Relaxed structures: Ibam Ba2ZnSb2(110) on P63/mmc MnTe(0001)

2 cells of Ba2ZnSb2(110) on 8 of MnTe(0001), with [001] along [01-10]; the film is strained by +3.5% and +2.2% in the plane and −1.8% along its normal. The learned potential PET-MAD placed the film on the substrate, for up to three pairs of terminations. DFT then relaxed up to 6 Å on each side of the interface, with the rest of the substrate held and the rest of the film rigid, and the same atoms of each slab alone.

The interface (32 Ba, 56 Mn, 32 Sb, 56 Te and 16 Zn atoms), relaxed in r2SCAN+rVV10:
192
Lattice="-6.169 -3.5617 0 8.2253 -14.2466 0 0 0 64" pbc="T T F"
Te 3.826 -16.783 6.958
Te 1.77 -13.221 6.958
Te -0.286 -9.659 6.958
Te -2.343 -6.098 6.958
Mn 3.7 -14.478 8.505
Mn 1.643 -10.916 8.505
Mn -0.413 -7.355 8.505
Mn -2.469 -3.793 8.505
Mn 2.272 -17.68 8.955
Mn 0.215 -14.118 8.955
Mn -1.841 -10.557 8.955
Mn -3.897 -6.995 8.955
Te 4.137 -11.857 10.161
Te 2.081 -8.295 10.161
Te 0.024 -4.733 10.161
Te -2.032 -1.172 10.161
Te 2.052 -15.434 10.683
Te -0.005 -11.873 10.683
Te -2.061 -8.311 10.683
Te -4.117 -4.749 10.683
Mn 4.207 -14.182 12.1
Mn 2.151 -10.621 12.1
Mn 0.094 -7.059 12.1
Mn -1.962 -3.497 12.1
Mn 8.131 -14.298 12.232
Mn 6.075 -10.736 12.232
Mn 4.019 -7.175 12.232
Mn 1.962 -3.613 12.232
Te 2.056 -13.059 13.905
Te 6.169 -13.059 13.905
Te 0 -9.498 13.905
Te 4.113 -9.498 13.905
Te -2.056 -5.936 13.905
Te 2.056 -5.936 13.905
Te -4.113 -2.374 13.905
Te 0 -2.374 13.905
Mn 4.113 -14.247 15.548
Mn 2.056 -10.685 15.548
Mn 6.169 -10.685 15.548
Mn 0 -7.123 15.548
Mn 4.113 -7.123 15.548
Mn -2.056 -3.562 15.548
Mn 2.056 -3.562 15.548
Mn 0 0 15.548
Te 2.056 -15.434 17.191
Te 0 -11.872 17.191
Te 4.113 -11.872 17.191
Te -2.056 -8.31 17.191
Te 2.056 -8.31 17.191
Te -4.113 -4.749 17.191
Te 0 -4.749 17.191
Te -2.056 -1.187 17.191
Mn 4.113 -14.247 18.833
Mn 2.056 -10.685 18.833
Mn 6.169 -10.685 18.833
Mn 0 -7.123 18.833
Mn 4.113 -7.123 18.833
Mn -2.056 -3.562 18.833
Mn 2.056 -3.562 18.833
Mn 0 0 18.833
Te 2.056 -13.059 20.476
Te 6.169 -13.059 20.476
Te 0 -9.498 20.476
Te 4.113 -9.498 20.476
Te -2.056 -5.936 20.476
Te 2.056 -5.936 20.476
Te -4.113 -2.374 20.476
Te 0 -2.374 20.476
Mn 4.113 -14.247 22.119
Mn 2.056 -10.685 22.119
Mn 6.169 -10.685 22.119
Mn 0 -7.123 22.119
Mn 4.113 -7.123 22.119
Mn -2.056 -3.562 22.119
Mn 2.056 -3.562 22.119
Mn 0 0 22.119
Te 2.056 -15.434 23.762
Te 0 -11.872 23.762
Te 4.113 -11.872 23.762
Te -2.056 -8.31 23.762
Te 2.056 -8.31 23.762
Te -4.113 -4.749 23.762
Te 0 -4.749 23.762
Te -2.056 -1.187 23.762
Mn 2.07 -10.69 25.317
Mn 4.19 -14.211 25.365
Mn 0.08 -7.065 25.361
Mn -1.981 -3.518 25.36
Mn 6.105 -10.736 25.53
Mn 4.029 -7.164 25.51
Mn 1.948 -3.63 25.484
Mn -0.112 -0.063 25.489
Te 2.071 -13.03 26.914
Te 0.029 -9.475 26.865
Te -2.069 -5.932 26.863
Te -4.112 -2.399 26.866
Te 6.156 -13.085 27.308
Te 2.011 -5.963 27.321
Te -0.088 -2.438 27.348
Te 4.253 -9.456 27.54
Mn 3.969 -14.364 28.423
Mn 1.973 -10.694 28.403
Mn -0.21 -7.221 28.465
Mn -2.303 -3.715 28.51
Mn 2.318 -17.592 28.806
Mn -3.799 -6.952 28.792
Mn -1.558 -10.518 28.928
Mn 0.461 -13.716 29.168
Te 2.367 -15.268 30.388
Te -1.845 -8.201 30.369
Te -4.022 -4.642 30.38
Te 0.579 -11.337 30.584
Ba 2.935 -12.695 32.812
Ba 1.87 -3.727 32.851
Sb 5.913 -10.9 33.53
Sb -1.178 -5.48 33.538
Ba 0.414 -8.493 34.391
Ba 7.69 -13.765 34.499
Sb 4.249 -15.02 34.992
Sb 3.217 -6.099 34.963
Zn 1.631 -14.123 35.505
Zn 4.785 -12.335 35.533
Zn -2.385 -6.969 35.515
Zn 0.631 -5.261 35.531
Sb 2.135 -11.393 36.027
Sb 1.146 -2.474 36.05
Ba 4.88 -9.029 36.341
Ba -2.275 -3.675 36.358
Sb 6.667 -12.072 37.538
Sb -0.525 -6.754 37.536
Ba 3.6 -13.893 38.226
Ba 2.572 -4.989 38.226
Ba 1.113 -9.596 39.035
Ba 0.085 -0.692 39.035
Sb 4.237 -7.862 39.777
Sb -2.96 -2.52 39.777
Ba 5.971 -10.876 40.8
Ba -1.226 -5.533 40.8
Sb 2.546 -12.101 41.198
Sb 1.518 -3.197 41.198
Zn -0.041 -11.171 41.79
Zn 3.061 -9.394 41.781
Zn -4.136 -4.052 41.781
Zn -1.069 -2.267 41.79
Sb 7.677 -13.802 42.37
Sb 0.48 -8.46 42.37
Ba 4.244 -15.032 42.773
Ba 3.216 -6.128 42.773
Sb 4.954 -9.137 43.794
Sb -2.243 -3.794 43.794
Ba 1.911 -10.968 44.536
Ba 0.883 -2.063 44.536
Ba 6.621 -12.013 45.345
Ba -0.576 -6.671 45.345
Sb 3.576 -13.841 46.087
Sb 2.548 -4.937 46.087
Ba 4.282 -7.95 47.11
Ba -2.915 -2.608 47.11
Sb 0.857 -9.176 47.508
Sb -0.171 -0.272 47.508
Zn 2.4 -15.373 48.091
Zn 5.467 -13.588 48.1
Zn -1.73 -8.246 48.1
Zn 1.372 -6.469 48.091
Sb 5.988 -10.877 48.679
Sb -1.209 -5.534 48.679
Ba 2.555 -12.107 49.083
Ba 1.527 -3.203 49.083
Sb 4.293 -15.116 50.103
Sb 3.265 -6.212 50.103
Ba 7.419 -13.385 50.846
Ba 0.222 -8.042 50.846
Ba 4.932 -9.088 51.654
Ba -2.265 -3.746 51.654
Sb 1.889 -10.927 52.345
Sb 0.861 -2.023 52.345
Ba 3.65 -13.985 53.523
Ba 2.622 -5.081 53.523
Sb 6.377 -11.582 53.857
Sb -0.821 -6.239 53.857
Zn 0.759 -12.407 54.344
Zn 3.729 -10.691 54.347
Zn -3.468 -5.348 54.347
Zn -0.269 -3.503 54.344
Sb 4.313 -7.996 54.945
Sb -2.885 -2.654 54.945
Ba 0.883 -9.196 55.247
Ba -0.145 -0.292 55.247
Sb 2.537 -12.05 56.418
Sb 1.508 -3.145 56.418
Ba 5.648 -10.314 56.955
Ba -1.55 -4.972 56.955

The strained slab of Ibam Ba2ZnSb2(110) alone (32 Ba, 32 Sb and 16 Zn atoms), relaxed in r2SCAN+rVV10:
80
Lattice="-6.169 -3.5617 0 8.2253 -14.2466 0 0 0 38.4" pbc="T T F"
Ba 2.892 -12.676 7.195
Ba 1.863 -3.773 7.195
Sb 5.991 -10.917 7.729
Sb -1.207 -5.575 7.73
Ba 7.639 -13.774 8.889
Ba 0.441 -8.432 8.889
Sb 4.235 -15 9.198
Sb 3.206 -6.096 9.198
Zn 1.615 -14.139 9.789
Zn 4.799 -12.3 9.788
Zn -2.399 -6.958 9.788
Zn 0.587 -5.235 9.789
Sb 2.147 -11.383 10.272
Sb 1.118 -2.479 10.271
Ba 4.892 -9.018 10.573
Ba -2.305 -3.675 10.573
Sb 6.649 -12.06 11.808
Sb -0.548 -6.718 11.808
Ba 3.598 -13.898 12.489
Ba 2.57 -4.993 12.489
Ba 1.11 -9.601 13.298
Ba 0.082 -0.697 13.298
Sb 4.234 -7.867 14.04
Sb -2.963 -2.525 14.04
Ba 5.969 -10.88 15.063
Ba -1.228 -5.538 15.063
Sb 2.543 -12.106 15.461
Sb 1.515 -3.202 15.461
Zn 3.059 -9.399 16.044
Zn -4.138 -4.056 16.044
Zn -0.044 -11.176 16.053
Zn -1.072 -2.272 16.053
Sb 7.675 -13.807 16.633
Sb 0.477 -8.464 16.633
Ba 4.242 -15.037 17.036
Ba 3.213 -6.133 17.036
Sb 4.952 -9.141 18.057
Sb -2.246 -3.799 18.057
Ba 1.909 -10.972 18.799
Ba 0.881 -2.068 18.799
Ba 6.619 -12.018 19.608
Ba -0.579 -6.676 19.608
Sb 3.574 -13.846 20.35
Sb 2.545 -4.942 20.35
Ba 4.28 -7.955 21.373
Ba -2.917 -2.612 21.373
Sb 0.855 -9.181 21.771
Sb -0.174 -0.276 21.771
Zn 2.398 -15.377 22.354
Zn 5.465 -13.593 22.363
Zn -1.732 -8.25 22.363
Zn 1.37 -6.473 22.354
Sb 5.986 -10.881 22.942
Sb -1.212 -5.539 22.942
Ba 2.553 -12.112 23.346
Ba 1.525 -3.208 23.346
Sb 4.291 -15.12 24.366
Sb 3.263 -6.216 24.366
Ba 7.417 -13.389 25.109
Ba 0.22 -8.047 25.109
Ba 4.93 -9.093 25.917
Ba -2.268 -3.75 25.917
Sb 1.887 -10.931 26.608
Sb 0.859 -2.027 26.608
Ba 3.648 -13.99 27.786
Ba 2.62 -5.086 27.786
Sb 6.374 -11.586 28.12
Sb -0.823 -6.244 28.12
Zn 0.756 -12.412 28.607
Zn 3.726 -10.695 28.61
Zn -3.471 -5.353 28.61
Zn -0.272 -3.508 28.607
Sb 4.31 -8.001 29.208
Sb -2.887 -2.658 29.208
Ba 0.881 -9.201 29.51
Ba -0.147 -0.296 29.51
Sb 2.534 -12.054 30.681
Sb 1.506 -3.15 30.681
Ba 5.645 -10.319 31.218
Ba -1.552 -4.977 31.218
